Relaxed point defects in Na2HfNbSi2PO12 (Cc)

Each is one defect in a periodic cell, named by the atoms that it adds and removes. Nearby atoms may have rearranged, and its site needn't be the most stable one. Unless it was free, the lattice is the bulk crystal's, which may come from another functional.

O in place of one Hf atom (Hf3Na8Nb4O49P4Si8, charge -2), loosely relaxed in r2SCAN:
76
Lattice="0 -8.9553 0 -5.1449 0 7.4268 -10.2855 0 -7.3854" pbc="T T T"
Na -10.235 -8.493 -7.007
Na -10.357 -2.598 -5.563
O -9.342 -7.566 -4.897
O -8.093 -5.079 -4.894
O -6.955 -2.752 -4.237
P -5.517 -8.182 -3.838
Si -7.914 -3.924 -3.676
O -12.031 -2.774 -3.734
Si -10.21 -7.97 -3.574
O -11.676 -7.342 -3.573
O -10.3 -0.637 -3.645
O -9.427 -3.282 -3.515
Na -5.282 -5.04 -3.375
O -6.231 -8.467 -2.577
O -7.239 -4.529 -2.401
Nb -10.51 -2.158 -2.332
O -9.468 -7.537 -2.127
Na -5.397 -1.593 -1.975
O -9.654 -6.083 -1.95
Na -13.187 -6.702 -1.806
O -12.037 -1.029 -1.636
O -4.282 -5.775 -1.363
O -8.947 -1.476 -1.399
O -2.931 -8.317 -1.21
O -10.889 -3.618 -1.107
O -9.54 -5.826 -0.511
Na -7.742 -4.316 -0.274
O -0.255 -3.945 -0.117
O -6.776 -1.557 -0.086
Si -12.685 -0.877 -0.121
O -12.161 -5.718 -0.02
Si -10.824 -4.831 -0.015
O -14.13 -1.598 0.04
O -1.448 -1.286 0.011
P -8.296 -1.22 0.026
O -14.7 -6.257 0.127
Si -5.087 -5.432 0.06
P -0.562 -5.417 0.097
O -5.193 -3.762 0.114
Si -2.759 -0.329 0.1
O -12.982 -8.246 0.196
O -4.097 -1.221 0.223
O -6.501 -6.045 0.289
O -8.575 -8.829 0.526
O -8.853 -2.386 0.843
O -11.56 -1.47 0.823
O -4.022 -5.853 1.191
Nb -5.406 -2.253 1.314
O -2.432 -8.355 1.393
O -1.234 -5.587 1.446
Nb -13.062 -6.679 1.504
O -10.452 -4.356 1.457
Na -7.72 -7.188 1.665
Hf -10.454 -2.366 2.176
Hf -2.777 -6.623 2.412
O -6.744 -3.174 2.399
O -3.855 -2.997 2.444
O -11.579 -7.405 2.539
O -5.519 -0.677 2.55
O -10.093 -0.49 2.961
O -4.096 -7.63 3.599
Na -2.58 -0.526 3.604
O -9.463 -7.19 3.738
O -2.94 -4.992 3.74
P -3.121 -3.487 3.699
O -9.158 -3.003 3.682
Si -5.404 -8.575 3.793
Si -7.621 -3.503 3.757
O -6.743 -7.668 3.885
O -7.694 -5.128 3.961
O -3.878 -3.053 4.936
O -6.84 -2.844 4.991
Nb -7.995 -6.696 5.111
O -5.122 -0.427 5.168
Hf -5.353 -2.193 6.095
O -6.565 -5.989 6.383

O in place of one Hf atom (Hf3Na8Nb4O49P4Si8, charge -4), loosely relaxed in r2SCAN:
76
Lattice="0 -8.9553 0 -5.1449 0 7.4268 -10.2855 0 -7.3854" pbc="T T T"
Na -9.671 -2.341 -5.472
O -9.421 -7.969 -5.344
O -8.381 -5.165 -4.987
O -7.518 -2.731 -4.586
Si -10.072 -8.215 -3.827
O -11.588 -7.613 -3.832
Si -8.06 -4.033 -3.761
P -5.7 -8.06 -3.691
O -10.3 -0.937 -3.737
O -12.171 -2.872 -3.632
Na -5.177 -5.004 -3.497
O -9.571 -3.616 -3.289
O -7.252 -5.112 -2.755
O -9.172 -7.668 -2.694
O -6.238 -8.158 -2.322
O -7.031 -3.632 -2.321
Nb -10.62 -2.32 -2.303
Na -5.541 -1.386 -1.855
O -12.072 -1.082 -1.681
O -4.301 -5.722 -1.382
O -3.073 -8.308 -1.268
O -9.081 -1.52 -1.323
O -1.475 -5.996 -1.057
O -10.928 -3.599 -0.855
Na -10.075 -7.507 -0.78
Na -7.657 -4.367 -0.297
Si -12.742 -0.814 -0.213
O -0.448 -3.896 -0.064
O -14.179 -1.555 -0.064
O -1.577 -1.226 -0.08
O -12.977 -8.185 -0.023
O -14.704 -6.116 0.038
O -6.96 -1.606 0.002
O -11.976 -5.837 0.131
O -9.367 -5.612 0.089
Si -5.02 -5.458 0.103
P -0.624 -5.399 0.102
P -8.476 -1.236 0.091
O -4.244 -1.245 0.149
Si -2.913 -0.322 0.051
O -5.239 -3.79 0.178
O -6.413 -6.115 0.322
Si -10.708 -4.814 0.279
O -8.714 -8.791 0.515
O -11.626 -1.269 0.83
O -9.079 -2.283 1.015
O -3.903 -5.823 1.174
O -2.665 -8.384 1.346
Nb -5.509 -2.271 1.336
Nb -13.184 -6.718 1.377
O -1.236 -5.697 1.444
Na -8.01 -6.922 1.529
O -10.786 -4.222 1.781
Hf -10.755 -2.277 2.268
O -6.888 -3.181 2.377
Hf -2.762 -6.704 2.504
O -3.978 -2.966 2.5
O -5.674 -0.692 2.518
O -11.748 -7.387 2.645
O -10.453 -0.51 3.255
O -4.163 -7.715 3.527
Na -2.555 -0.583 3.558
O -9.524 -7.195 3.69
O -3.08 -5.045 3.701
P -3.261 -3.554 3.739
Si -7.777 -3.457 3.737
O -9.298 -2.91 3.704
Si -5.482 -8.591 3.752
O -6.79 -7.631 3.873
O -7.849 -5.09 3.913
O -4.058 -3.166 4.967
O -6.961 -2.842 4.97
Nb -8.057 -6.686 5.08
O -5.251 -0.472 5.116
Hf -5.484 -2.218 6.109
Na -5.123 -8.347 7.271

O in place of one Hf atom (Hf3Na8Nb4O49P4Si8, charge -1, atomic moments summing to 0.9 μB), loosely relaxed in r2SCAN:
76
Lattice="0 -8.9553 0 -5.1449 0 7.4268 -10.2855 0 -7.3854" pbc="T T T"
Na -10.265 -8.482 -7.081
Na -10.434 -2.598 -5.593
O -9.352 -7.576 -4.931
O -8.096 -5.104 -4.893
O -6.814 -2.925 -3.993
P -5.531 -8.171 -3.831
Si -7.978 -3.993 -3.674
O -12.029 -2.745 -3.732
Si -10.211 -7.93 -3.598
O -11.667 -7.29 -3.562
O -9.428 -3.262 -3.554
O -10.313 -0.594 -3.589
Na -5.298 -5.035 -3.391
O -6.255 -8.408 -2.567
O -7.372 -4.638 -2.332
Nb -10.512 -2.14 -2.327
O -9.397 -7.466 -2.169
O -9.526 -6.042 -1.959
Na -5.348 -1.49 -1.928
Na -13.225 -6.628 -1.834
O -12 -1.076 -1.534
O -4.267 -5.747 -1.398
O -8.938 -1.484 -1.393
O -2.933 -8.295 -1.2
O -10.853 -3.627 -1.117
O -9.488 -5.823 -0.525
Na -7.729 -4.174 -0.103
O -0.26 -3.953 -0.126
O -6.792 -1.559 -0.073
Si -12.722 -0.931 -0.053
O -12.12 -5.733 -0.02
Si -5.073 -5.412 0.009
Si -10.794 -4.829 -0.023
O -1.482 -1.303 -0.021
P -8.297 -1.163 0.025
O -14.681 -6.251 0.107
P -0.557 -5.429 0.057
O -5.193 -3.754 0.078
O -14.19 -1.591 0.052
Si -2.771 -0.327 0.099
O -12.963 -8.28 0.222
O -6.523 -6.024 0.194
O -4.123 -1.203 0.203
O -8.555 -8.746 0.46
O -8.888 -2.276 0.891
O -11.719 -1.588 0.987
O -4.104 -5.903 1.194
Nb -5.393 -2.245 1.318
O -2.437 -8.375 1.406
O -1.27 -5.632 1.38
O -10.395 -4.362 1.444
Nb -13.055 -6.716 1.467
Na -7.705 -7.149 1.677
Hf -10.429 -2.393 2.229
O -6.754 -3.211 2.341
Hf -2.794 -6.629 2.393
O -3.85 -2.986 2.435
O -11.58 -7.408 2.526
O -5.517 -0.697 2.552
O -10.133 -0.509 2.999
O -4.098 -7.634 3.598
O -9.462 -7.197 3.724
O -2.924 -4.979 3.706
Si -7.596 -3.54 3.721
P -3.113 -3.474 3.693
O -9.13 -3.033 3.691
Na -2.582 -0.502 3.684
Si -5.401 -8.586 3.792
O -6.753 -7.698 3.86
O -7.675 -5.166 3.901
O -3.862 -3.052 4.936
O -6.801 -2.887 4.943
Nb -7.977 -6.709 5.081
O -5.119 -0.43 5.168
Hf -5.368 -2.207 6.08
O -6.521 -5.995 6.311

O in place of one Hf atom (Hf3Na8Nb4O49P4Si8, charge -3, atomic moments summing to 0.8 μB), loosely relaxed in r2SCAN:
76
Lattice="0 -8.9553 0 -5.1449 0 7.4268 -10.2855 0 -7.3854" pbc="T T T"
Na -9.688 -2.424 -5.516
O -9.381 -7.969 -5.327
O -8.355 -5.181 -4.98
O -7.479 -2.758 -4.611
Si -10.112 -8.285 -3.924
Si -8.037 -4.02 -3.762
O -10.251 -0.945 -3.778
P -5.782 -8.059 -3.742
O -11.541 -7.572 -3.73
O -12.144 -2.863 -3.607
Na -5.143 -4.987 -3.487
O -9.562 -3.617 -3.324
O -9.337 -7.579 -2.656
O -7.232 -5.079 -2.746
O -6.541 -8.127 -2.473
O -7.074 -3.603 -2.293
Nb -10.605 -2.346 -2.292
Na -5.526 -1.373 -1.855
O -12.017 -1.062 -1.672
O -4.284 -5.687 -1.366
O -9.045 -1.52 -1.361
O -3.046 -8.265 -1.191
O -10.883 -3.585 -0.865
Na -10.353 -7.629 -0.639
Na -7.678 -4.385 -0.287
Si -12.715 -0.816 -0.205
O -14.15 -1.551 -0.065
O -1.54 -1.218 -0.065
O -12.935 -8.173 -0.046
O -14.723 -6.14 0.046
O -9.403 -5.692 0.017
O -0.407 -3.895 -0.019
O -6.939 -1.58 -0.001
O -12.005 -5.759 0.065
Si -5.036 -5.451 0.1
P -0.636 -5.394 0.102
P -8.461 -1.24 0.072
Si -2.875 -0.317 0.102
O -5.228 -3.787 0.207
O -4.214 -1.228 0.176
O -6.426 -6.118 0.273
Si -10.677 -4.815 0.259
O -8.744 -8.794 0.479
O -11.595 -1.252 0.84
O -9.059 -2.304 0.983
O -3.945 -5.863 1.194
Nb -13.172 -6.674 1.312
Nb -5.493 -2.256 1.349
O -2.602 -8.411 1.427
O -1.253 -5.718 1.437
Na -7.997 -6.937 1.481
O -10.742 -4.24 1.763
Hf -10.722 -2.284 2.252
O -6.867 -3.169 2.391
O -11.693 -7.386 2.499
Hf -2.793 -6.684 2.503
O -3.949 -2.937 2.522
O -5.663 -0.671 2.519
O -10.484 -0.518 3.29
O -4.16 -7.701 3.56
Na -2.61 -0.588 3.615
O -3.049 -5.031 3.699
Si -7.764 -3.468 3.74
O -9.279 -2.898 3.696
Si -5.483 -8.587 3.766
O -9.597 -7.226 3.785
P -3.241 -3.541 3.752
O -6.802 -7.645 3.903
O -7.869 -5.104 3.891
O -4.023 -3.173 4.993
O -6.941 -2.885 4.986
Nb -8.063 -6.678 5.094
O -5.234 -0.488 5.115
Hf -5.472 -2.23 6.111
O -6.615 -5.946 6.348
Na -5.095 -8.372 7.257

O in place of one Hf atom (Hf3Na8Nb4O49P4Si8, charge +1, atomic moments summing to 0.8 μB), loosely relaxed in r2SCAN:
76
Lattice="0 -8.9553 0 -5.1449 0 7.4268 -10.2855 0 -7.3854" pbc="T T T"
Na -10.514 -2.657 -5.673
O -8.105 -5.137 -4.893
O -9.31 -7.566 -4.816
O -6.645 -3.19 -3.806
O -12.015 -2.629 -3.771
O -5.465 -0.595 -3.837
O -11.764 -7.441 -3.65
Si -8.017 -4.021 -3.723
O -9.36 -3.119 -3.667
P -5.726 -8.057 -3.631
Si -10.234 -7.855 -3.542
Na -5.205 -5.087 -3.532
Na -12.992 -0.46 -3.351
O -10.082 -0.442 -3.124
O -6.525 -7.701 -2.451
O -7.62 -4.681 -2.253
Nb -10.507 -2.185 -2.306
O -10.054 -6.698 -2.197
Na -13.114 -6.257 -1.865
Na -5.216 -1.981 -1.876
O -8.908 -6.448 -1.476
O -4.199 -5.699 -1.493
O -10.852 -3.89 -1.371
O -11.965 -1.251 -1.377
O -2.96 -8.303 -1.252
O -9.055 -1.886 -1.023
O -9.248 -5.809 -0.306
O -8.466 -8.489 -0.175
O -0.32 -4.013 -0.182
O -1.512 -1.328 -0.152
Si -4.958 -5.313 -0.119
O -5.269 -3.716 -0.098
Na -15.416 -8.483 0.039
P -0.542 -5.505 -0.047
Si -10.695 -4.78 -0.049
O -14.246 -1.66 0.046
O -6.856 -1.545 -0.004
P -8.303 -0.99 0.041
Si -2.808 -0.375 0.024
O -14.611 -6.245 0.072
O -11.926 -5.776 0.141
Na -7.69 -4 0.06
O -4.155 -1.271 0.108
Si -12.768 -1.033 0.051
O -6.371 -6.117 0.183
O -12.996 -8.36 0.261
O -4.183 -5.814 1.184
O -1.314 -5.805 1.222
O -10.132 -4.047 1.243
O -11.85 -1.657 1.189
O -2.552 -8.426 1.341
Nb -5.379 -2.231 1.311
O -8.885 -1.379 1.398
Nb -13.049 -6.789 1.454
Na -7.829 -7.239 1.64
O -6.802 -3.295 2.186
Hf -2.831 -6.697 2.315
O -3.861 -2.997 2.4
Hf -10.411 -2.262 2.372
O -11.572 -7.481 2.476
O -5.509 -0.731 2.496
O -4.169 -7.59 3.54
O -2.764 -4.95 3.569
Si -7.565 -3.635 3.612
P -3.057 -3.462 3.636
Si -5.408 -8.611 3.742
O -9.485 -7.328 3.719
O -7.716 -5.263 3.736
O -9.077 -3.058 3.694
O -6.804 -7.806 3.764
O -6.69 -3.027 4.8
O -3.796 -3.129 4.913
Nb -7.951 -6.783 4.988
O -5.057 -0.49 5.082
Hf -5.367 -2.285 6.013
O -6.412 -6.094 6.149

O in place of one Nb atom (Hf4Na8Nb3O49P4Si8, charge +1, atomic moments summing to 1.8 μB), loosely relaxed in r2SCAN:
76
Lattice="0 -8.9553 0 -5.1449 0 7.4268 -10.2855 0 -7.3854" pbc="T T T"
O -8.285 -7.786 -5.845
Na -10.483 -2.315 -5.58
O -9.592 -8.334 -5.511
Si -10.203 -8.141 -3.876
O -11.599 -7.381 -3.822
Si -7.914 -3.997 -3.811
O -6.553 -3.175 -3.823
O -9.302 -3.219 -3.576
O -12.063 -2.818 -3.627
O -10.486 -0.781 -3.597
P -5.655 -8.089 -3.518
O -5.509 -0.65 -3.511
O -9.103 -7.617 -2.887
O -7.753 -5.254 -2.875
O -6.378 -7.667 -2.26
Nb -10.615 -2.223 -2.29
Na -13.217 -6.367 -1.945
Na -5.092 -2.23 -1.79
Hf -8.038 -6.712 -1.498
O -4.382 -5.64 -1.542
O -11.962 -1.083 -1.349
O -2.923 -8.134 -1.068
O -11.12 -3.743 -1.103
O -9.145 -1.606 -1.087
O -14.733 -6.146 -0.328
O -9.624 -5.787 -0.349
O -8.167 -8.371 -0.231
O -1.515 -1.256 -0.173
O -6.699 -5.88 -0.144
Si -5.134 -5.383 -0.106
P -0.558 -5.393 -0.067
O -6.934 -1.624 0.001
P -8.288 -0.897 0.022
Si -10.578 -4.607 0.146
O -0.387 -3.881 0.051
O -5.228 -3.75 0.125
O -14.209 -1.64 0.052
O -4.175 -1.266 0.091
Si -12.745 -1.037 0.097
Si -2.826 -0.352 0.083
O -13.036 -8.265 0.322
Na -7.739 -3.924 0.363
O -4.304 -6.091 1.071
O -1.297 -5.913 1.165
O -11.896 -5.169 1.328
O -9.891 -3.736 1.286
O -11.829 -1.531 1.28
Nb -5.371 -2.183 1.382
O -8.944 -1.078 1.377
O -2.629 -8.587 1.508
O -12.916 -4.359 1.758
Na -7.606 -7.085 1.875
Hf -2.846 -6.726 2.244
O -6.784 -3.197 2.301
O -5.579 -0.574 2.447
Hf -10.351 -2.081 2.473
O -11.399 -7.537 2.614
O -3.91 -2.852 2.57
O -2.945 -5.014 3.486
O -4.082 -7.605 3.638
O -7.858 -5.233 3.65
Na -10.327 -5.154 3.662
Si -7.571 -3.617 3.687
P -3.155 -3.545 3.735
Si -5.37 -8.574 3.787
O -9.391 -7.458 3.837
O -9.018 -2.901 3.764
Na -2.646 -0.504 3.808
O -6.705 -7.685 3.978
O -6.683 -3.139 4.917
O -3.846 -3.306 5.049
O -5.033 -0.596 5.029
Nb -7.97 -6.643 5.12
Hf -5.375 -2.314 6.089
O -6.684 -5.679 6.157
Na -5.163 -8.325 7.098

O in place of one Nb atom (Hf4Na8Nb3O49P4Si8, charge -1, atomic moments summing to 1.7 μB), loosely relaxed in r2SCAN:
76
Lattice="0 -8.9553 0 -5.1449 0 7.4268 -10.2855 0 -7.3854" pbc="T T T"
Na -10.475 -2.307 -5.601
O -8.526 -6.615 -5.231
O -9.474 -7.635 -5.139
O -9.051 -5.418 -4.698
O -6.772 -3.657 -4.445
Si -8.076 -4.277 -3.78
O -9.223 -3.144 -3.716
O -12.007 -2.82 -3.745
O -5.651 -0.72 -3.695
Si -10.249 -7.967 -3.595
O -11.672 -7.255 -3.563
O -10.42 -0.627 -3.616
P -5.691 -8.151 -3.539
Na -12.944 -0.233 -2.925
O -9.202 -7.483 -2.526
O -7.674 -5.052 -2.438
Nb -10.471 -2.275 -2.391
O -6.31 -7.868 -2.173
Na -4.896 -2.05 -1.814
Na -13.032 -6.357 -1.62
O -4.451 -5.671 -1.591
O -10.435 -3.968 -1.472
Hf -7.825 -6.761 -1.328
O -11.887 -1.632 -1.328
O -1.722 -5.633 -1.179
O -9.052 -1.465 -1.2
O -2.935 -8.156 -1.084
O -12.929 -8.373 -0.573
O -14.869 -6.124 -0.388
O -9.208 -5.897 -0.087
Si -5.024 -5.337 -0.087
P -0.651 -5.347 -0.06
Si -10.418 -4.838 -0.069
O -1.523 -1.25 -0.145
Si -12.752 -0.929 -0.077
O -8.03 -8.397 -0.027
Na -15.178 -8.3 -0.022
O -0.44 -3.833 -0.02
O -6.926 -1.687 0.008
O -14.231 -1.594 0.024
P -8.279 -0.931 0.039
O -6.525 -5.938 0.059
O -11.858 -5.547 0.124
O -5.166 -3.698 0.052
Si -2.774 -0.282 0.141
Na -7.735 -3.941 0.225
O -4.155 -1.153 0.219
O -4.077 -5.938 1.048
O -10.02 -3.785 1.082
O -11.9 -1.266 1.23
O -1.27 -5.778 1.265
O -9.026 -1.248 1.312
Nb -5.398 -2.193 1.38
O -2.433 -8.44 1.485
Na -7.729 -6.98 1.889
O -6.82 -3.246 2.271
Hf -10.577 -2.247 2.286
Hf -2.787 -6.659 2.353
O -3.918 -2.887 2.511
O -5.709 -0.63 2.484
O -11.482 -7.338 2.793
Na -10.335 -5.278 3.358
O -4.133 -7.649 3.497
O -3.001 -4.975 3.605
Si -7.671 -3.593 3.648
O -7.913 -5.222 3.655
P -3.122 -3.475 3.711
O -9.159 -2.947 3.653
Si -5.427 -8.563 3.756
O -9.364 -7.634 3.871
O -6.713 -7.608 3.952
O -6.8 -3.037 4.875
O -3.828 -3.1 4.991
O -5.105 -0.521 5.041
Nb -8.031 -6.664 5.113
Hf -5.412 -2.253 6.058

O in place of one Nb atom (Hf4Na8Nb3O49P4Si8, charge -3), loosely relaxed in r2SCAN:
76
Lattice="0 -8.9553 0 -5.1449 0 7.4268 -10.2855 0 -7.3854" pbc="T T T"
Na -9.919 -8.409 -7.028
Na -10.092 -3.046 -5.63
O -9.608 -7.369 -4.913
O -8.54 -6.458 -4.729
O -9.055 -5.049 -4.577
O -6.588 -3.829 -4.386
O -11.863 -2.863 -3.796
P -5.773 -8.341 -3.599
Si -7.971 -4.12 -3.631
O -8.897 -2.786 -3.624
O -11.831 -7.207 -3.461
O -5.537 -0.906 -3.458
O -10.499 -0.493 -3.5
Si -10.36 -7.835 -3.446
Na -13.032 -0.174 -2.73
Nb -10.398 -2.167 -2.385
O -6.497 -7.83 -2.34
O -9.428 -7.349 -2.278
O -7.66 -4.909 -2.273
Na -4.454 -2.164 -1.827
O -10.166 -3.911 -1.652
O -4.461 -5.722 -1.559
Hf -7.851 -6.687 -1.302
Na -12.978 -6.443 -1.343
O -11.86 -1.749 -1.268
O -3.021 -8.251 -1.216
O -1.8 -5.758 -1.196
O -9.081 -1.315 -1.097
O -12.894 -8.513 -0.453
O -14.978 -6.353 -0.36
Si -10.37 -4.673 -0.197
O -0.346 -3.979 -0.233
O -1.585 -1.325 -0.241
P -0.711 -5.466 -0.128
Si -5.031 -5.314 -0.084
O -11.844 -5.155 -0.052
O -7.942 -8.316 0.031
O -9.184 -5.79 -0.031
O -5.117 -3.663 -0.043
Si -12.737 -1.063 0.002
O -6.518 -5.912 0.092
Na -7.687 -3.88 0.067
O -14.238 -1.728 0.074
O -6.981 -1.661 0.132
P -8.297 -0.828 0.146
Si -2.743 -0.253 0.068
O -4.146 -1.083 0.265
O -9.869 -3.567 0.9
O -4.097 -5.876 1.079
O -2.299 -8.317 1.325
O -1.326 -5.651 1.263
Nb -5.365 -2.196 1.349
O -11.945 -1.506 1.318
O -9.064 -1.041 1.424
Na -7.858 -6.853 1.863
Na -11.642 -5.975 1.908
O -6.66 -3.407 2.219
Hf -2.799 -6.633 2.349
Hf -10.492 -2.343 2.338
O -3.779 -2.83 2.41
O -5.751 -0.741 2.531
O -11.593 -7.987 2.563
O -4.183 -7.718 3.356
O -7.831 -5.285 3.642
O -3.019 -4.925 3.571
Si -7.537 -3.679 3.59
P -3.026 -3.416 3.64
O -8.955 -2.934 3.579
Si -5.475 -8.597 3.737
O -9.507 -7.628 3.833
O -6.784 -7.683 3.88
O -6.67 -3.12 4.817
O -3.735 -2.939 4.885
Nb -8.162 -6.713 5.008
O -5.105 -0.498 5.05
Hf -5.36 -2.259 6.043

O in place of one Nb atom (Hf4Na8Nb3O49P4Si8, charge -2, atomic moments summing to 0.8 μB), loosely relaxed in r2SCAN:
76
Lattice="0 -8.9553 0 -5.1449 0 7.4268 -10.2855 0 -7.3854" pbc="T T T"
Na -10.03 -8.398 -6.96
Na -10.236 -3.012 -5.602
O -9.589 -7.37 -4.906
O -8.526 -6.451 -4.748
O -9.063 -5.056 -4.595
O -6.633 -3.792 -4.394
O -11.883 -2.822 -3.78
P -5.743 -8.33 -3.632
Si -8.004 -4.125 -3.638
O -8.936 -2.794 -3.62
O -11.823 -7.221 -3.454
O -5.521 -0.899 -3.487
O -10.482 -0.491 -3.492
Si -10.344 -7.825 -3.441
Na -13.01 -0.238 -2.821
O -6.485 -7.83 -2.375
Nb -10.388 -2.153 -2.389
O -9.419 -7.349 -2.265
O -7.682 -4.909 -2.281
Na -4.457 -2.162 -1.823
O -10.254 -3.931 -1.669
O -4.446 -5.727 -1.551
Na -13.099 -6.405 -1.529
Hf -7.814 -6.705 -1.325
O -11.855 -1.685 -1.257
O -3 -8.242 -1.194
O -1.774 -5.741 -1.196
O -9.06 -1.357 -1.11
O -12.971 -8.491 -0.419
O -14.963 -6.346 -0.328
Si -10.36 -4.723 -0.239
O -1.558 -1.311 -0.211
O -11.803 -5.374 -0.098
P -0.696 -5.448 -0.12
Si -5.022 -5.316 -0.079
O -7.957 -8.329 0.019
O -9.164 -5.797 -0.037
O -5.112 -3.667 -0.032
Si -12.724 -1.08 0.02
O -6.515 -5.917 0.081
Na -7.682 -3.881 0.077
O -14.236 -1.668 0.077
O -6.955 -1.659 0.114
P -8.277 -0.848 0.133
Si -2.734 -0.25 0.087
O -4.128 -1.091 0.276
O -9.993 -3.616 0.887
O -4.103 -5.882 1.094
O -2.285 -8.315 1.346
O -1.327 -5.617 1.266
O -11.942 -1.442 1.343
Nb -5.355 -2.199 1.355
O -9.05 -1.1 1.401
Na -7.812 -6.871 1.87
Na -11.552 -5.895 2.001
O -6.677 -3.393 2.217
Hf -2.79 -6.621 2.352
O -3.791 -2.852 2.431
Hf -10.49 -2.344 2.351
O -11.545 -7.957 2.525
O -5.727 -0.736 2.536
O -4.167 -7.701 3.382
O -7.811 -5.29 3.648
O -2.991 -4.927 3.608
Si -7.546 -3.685 3.583
O -8.981 -2.969 3.567
Si -5.457 -8.591 3.745
P -3.032 -3.417 3.662
O -9.48 -7.628 3.833
O -6.77 -7.687 3.897
O -6.706 -3.088 4.818
O -3.739 -2.948 4.914
Nb -8.14 -6.712 5.021
O -5.079 -0.494 5.057
Hf -5.389 -2.255 6.022
O -5.462 -3.961 7.193

O in place of one Si atom (Hf4Na8Nb4O49P4Si7, charge +2), loosely relaxed in r2SCAN:
76
Lattice="0 -8.9553 0 -5.1449 0 7.4268 -10.2855 0 -7.3854" pbc="T T T"
O -8.81 -8.249 -6.047
Na -10.402 -2.231 -5.589
O -8.19 -5.098 -4.966
O -6.669 -3.229 -3.751
O -5.57 -0.55 -3.843
P -5.743 -8.018 -3.719
O -12.1 -2.747 -3.663
Si -8.025 -4.074 -3.639
O -9.357 -3.168 -3.615
O -10.36 -0.715 -3.647
Na -12.88 -0.539 -3.61
O -11.777 -7.381 -3.28
O -10.466 -7.639 -3.243
O -6.648 -7.696 -2.541
O -7.892 -5.096 -2.407
Nb -10.503 -2.103 -2.383
O -10.011 -7.429 -2.037
Na -13.29 -6.045 -1.885
Na -5.128 -2.098 -1.867
O -4.232 -5.622 -1.511
O -11.968 -1.101 -1.442
Hf -7.895 -6.71 -1.257
O -10.7 -3.746 -1.216
O -9.019 -1.436 -1.227
O -2.977 -8.181 -1.07
O -1.484 -1.247 -0.164
O -6.49 -6.02 -0.072
O -9.214 -5.732 -0.104
Si -5.015 -5.327 -0.114
O -8.129 -8.376 -0.021
O -14.541 -6.011 0.026
O -11.841 -5.821 -0.039
Si -10.528 -4.793 -0.002
O -0.543 -3.934 0.043
O -5.25 -3.729 0.026
O -14.201 -1.781 -0.02
O -6.879 -1.609 -0.009
Si -12.767 -1.106 -0.035
P -8.269 -0.936 0.034
O -13.148 -8.366 0.122
P -0.556 -5.439 0.059
Na -7.715 -3.89 0.126
O -4.145 -1.294 0.127
Si -2.811 -0.376 0.113
O -4.169 -5.95 1.093
O -11.865 -1.512 1.186
Nb -12.958 -6.519 1.325
O -1.187 -6.023 1.313
O -9 -1.379 1.278
O -10.411 -4.057 1.425
Nb -5.384 -2.216 1.372
O -2.592 -8.546 1.515
Na -7.7 -6.957 1.913
O -6.825 -3.265 2.225
Hf -2.891 -6.712 2.267
Hf -10.524 -2.272 2.382
O -11.541 -7.331 2.453
O -3.962 -2.96 2.548
O -5.556 -0.629 2.455
O -2.821 -5.02 3.477
O -4.116 -7.6 3.626
Si -7.599 -3.618 3.637
O -7.759 -5.261 3.729
Na -10.252 -5.037 3.716
P -3.124 -3.549 3.715
O -9.085 -2.985 3.68
Si -5.375 -8.623 3.779
O -9.52 -7.33 3.831
O -6.748 -7.772 3.943
O -6.734 -3.079 4.859
O -3.872 -3.412 5.024
O -5.029 -0.608 5.039
Nb -7.939 -6.72 5.106
Hf -5.4 -2.342 6.056
O -6.412 -6.016 6.229
Na -5.235 -8.327 7.079

O in place of one Si atom (Hf4Na8Nb4O49P4Si7, charge -2), loosely relaxed in r2SCAN:
76
Lattice="0 -8.9553 0 -5.1449 0 7.4268 -10.2855 0 -7.3854" pbc="T T T"
Na -10.348 -2.258 -5.543
O -9.571 -7.732 -5.237
O -8.267 -5.265 -4.734
O -12.121 -2.638 -3.931
Si -10.271 -8.01 -3.826
O -6.565 -3.426 -3.842
O -5.673 -0.655 -3.752
P -5.79 -8.091 -3.65
O -11.744 -7.316 -3.689
O -9.164 -2.99 -3.652
O -10.5 -0.658 -3.745
Si -8.021 -4.131 -3.607
Na -12.9 -0.392 -3.416
O -9.425 -7.422 -2.561
O -6.544 -7.704 -2.386
Nb -10.557 -2.225 -2.383
O -7.944 -4.877 -2.154
Na -11.734 -5.914 -1.89
Na -5.192 -2.164 -1.857
O -11.024 -3.827 -1.817
O -4.353 -5.706 -1.518
O -11.975 -1.162 -1.455
Hf -8.063 -6.716 -1.346
O -3 -8.277 -1.175
O -9.126 -1.59 -1.06
O -8.183 -8.389 -0.066
Si -5.108 -5.382 -0.089
O -0.343 -3.943 -0.112
O -1.54 -1.31 -0.132
O -14.782 -6.253 -0.007
O -6.58 -6.035 -0.033
P -0.622 -5.432 0.006
Na -7.765 -3.895 0.029
O -5.305 -3.743 -0.038
O -14.217 -1.6 -0.001
O -6.943 -1.609 0.029
Si -12.71 -1 -0.008
Na -15.347 -8.461 0.086
O -4.189 -1.262 0.148
P -8.339 -0.933 0.085
Si -2.83 -0.367 0.091
O -9.33 -6.006 0.221
O -12.253 -5.64 0.22
O -9.851 -4.651 0.221
O -12.849 -8.363 0.261
O -4.221 -5.898 1.127
O -11.813 -1.762 1.096
Nb -13.099 -6.692 1.344
O -1.42 -5.689 1.259
Nb -5.434 -2.26 1.345
O -2.578 -8.431 1.397
O -8.997 -1.231 1.415
O -9.645 -4.112 1.572
Na -7.807 -6.862 1.859
O -6.837 -3.311 2.237
Hf -2.876 -6.667 2.373
O -4.007 -3.044 2.418
Hf -10.483 -2.326 2.392
O -5.666 -0.736 2.507
O -11.585 -7.439 2.563
O -4.238 -7.661 3.471
Na -10.296 -5.242 3.509
O -2.901 -4.954 3.611
P -3.115 -3.459 3.635
Si -5.489 -8.617 3.749
O -7.843 -5.247 3.743
Si -7.604 -3.623 3.661
O -6.846 -7.738 3.84
O -9.513 -7.469 3.823
O -9.049 -2.91 3.77
O -6.676 -3.102 4.852
O -3.83 -3.049 4.902
Nb -8.021 -6.74 5.1
O -5.175 -0.493 5.089
Hf -5.362 -2.276 6.06
O -6.619 -5.92 6.205
